Relaxed crystal structures

GdRu6As4 (P-6m2), relaxed in r2SCAN:
{"group": "P-6m2", "cell": {"a": 7.129, "c": 3.842}, "sites": [["Gd", "1a", 0, 0, 0], ["Ru", "3j", 0.5357, 0.4643, 0], ["Ru", "3k", 0.2012, 0.7988, 0.5], ["As", "1c", "1/3", "2/3", 0], ["As", "3k", 0.8103, 0.1897, 0.5]]}

Ru3Sn4As3 (Im-3m), relaxed in r2SCAN:
{"group": "Im-3m", "cell": {"a": 9.122}, "sites": [["Ru", "12e", 0.3553, 0, 0], ["As", "12d", 0.25, 0, 0.5], ["Sn", "16f", 0.1641, 0.1641, 0.1641]]}

Ru3Sn3As4 (Im-3m), relaxed in r2SCAN:
{"group": "Im-3m", "cell": {"a": 9.001}, "sites": [["Ru", "12e", 0.3257, 0, 0], ["Sn", "12d", 0.25, 0, 0.5], ["As", "16f", 0.1649, 0.1649, 0.1649]]}

Ba2RuZn3As4 (C2/m), relaxed in r2SCAN:
{"group": "C2/m", "cell": {"a": 11.656, "b": 11.646, "c": 7.279, "beta": 113.74}, "sites": [["Ba", "2c", 0, 0, 0.5], ["Ba", "2d", 0, 0.5, 0.5], ["Ba", "4f", 0.25, 0.25, 0.5], ["Ru", "4g", 0, 0.124, 0], ["Zn", "4g", 0, 0.3709, 0], ["Zn", "8j", 0.247, 0.1245, 0.0033], ["As", "4i", 0.1658, 0, 0.2148], ["As", "4i", 0.6806, 0, 0.2213], ["As", "8j", 0.4308, 0.2504, 0.2245]]}

BaZn2As2 (I4/mmm), no spin, relaxed in r2SCAN:
{"group": "I4/mmm", "cell": {"a": 4.111, "c": 13.634}, "sites": [["Ba", "2a", 0, 0, 0], ["Zn", "4d", 0, 0.5, 0.25], ["As", "4e", 0, 0, 0.3618]]}

Ba2Cr3RuAs4 (C2/m), relaxed in r2SCAN:
{"group": "C2/m", "cell": {"a": 11.646, "b": 11.662, "c": 7.216, "beta": 113.51}, "sites": [["Ba", "2c", 0, 0, 0.5], ["Ba", "2d", 0, 0.5, 0.5], ["Ba", "4f", 0.25, 0.25, 0.5], ["Ru", "4g", 0, 0.1232, 0], ["Cr", "4g", 0, 0.3753, 0], ["Cr", "8j", 0.2475, 0.1261, -0.0037], ["As", "4i", 0.1717, 0, 0.2072], ["As", "4i", 0.682, 0, 0.2223], ["As", "8j", 0.4326, 0.2516, 0.2135]]}

Ba2Mn3RuAs4 (C2/m), relaxed in r2SCAN:
{"group": "C2/m", "cell": {"a": 11.614, "b": 11.626, "c": 7.291, "beta": 113.48}, "sites": [["Ba", "2c", 0, 0, 0.5], ["Ba", "2d", 0, 0.5, 0.5], ["Ba", "4f", 0.25, 0.25, 0.5], ["Ru", "4g", 0, 0.1251, 0], ["Mn", "4g", 0, 0.3741, 0], ["Mn", "8j", 0.2458, 0.1238, -0.0077], ["As", "4i", 0.1704, 0, 0.2094], ["As", "4i", 0.6789, 0, 0.2229], ["As", "8j", 0.4312, 0.2495, 0.2153]]}

Ba2V3RuAs4 (C2/m), relaxed in r2SCAN:
{"group": "C2/m", "cell": {"a": 11.111, "b": 11.189, "c": 7.566, "beta": 111.86}, "sites": [["Ba", "2c", 0, 0, 0.5], ["Ba", "2d", 0, 0.5, 0.5], ["Ba", "4f", 0.25, 0.25, 0.5], ["Ru", "4g", 0, 0.1309, 0], ["V", "4g", 0, 0.3738, 0], ["V", "8j", 0.2487, 0.1249, -0.0018], ["As", "4i", 0.1717, 0, 0.214], ["As", "4i", 0.6787, 0, 0.2249], ["As", "8j", 0.4326, 0.249, 0.2231]]}

CrRuAs (P-62m), relaxed in r2SCAN:
{"group": "P-62m", "cell": {"a": 6.432, "c": 3.701}, "sites": [["Cr", "3g", 0.5972, 0, 0.5], ["Ru", "3f", 0.2549, 0, 0], ["As", "2c", "1/3", "2/3", 0], ["As", "1b", 0, 0, 0.5]]}
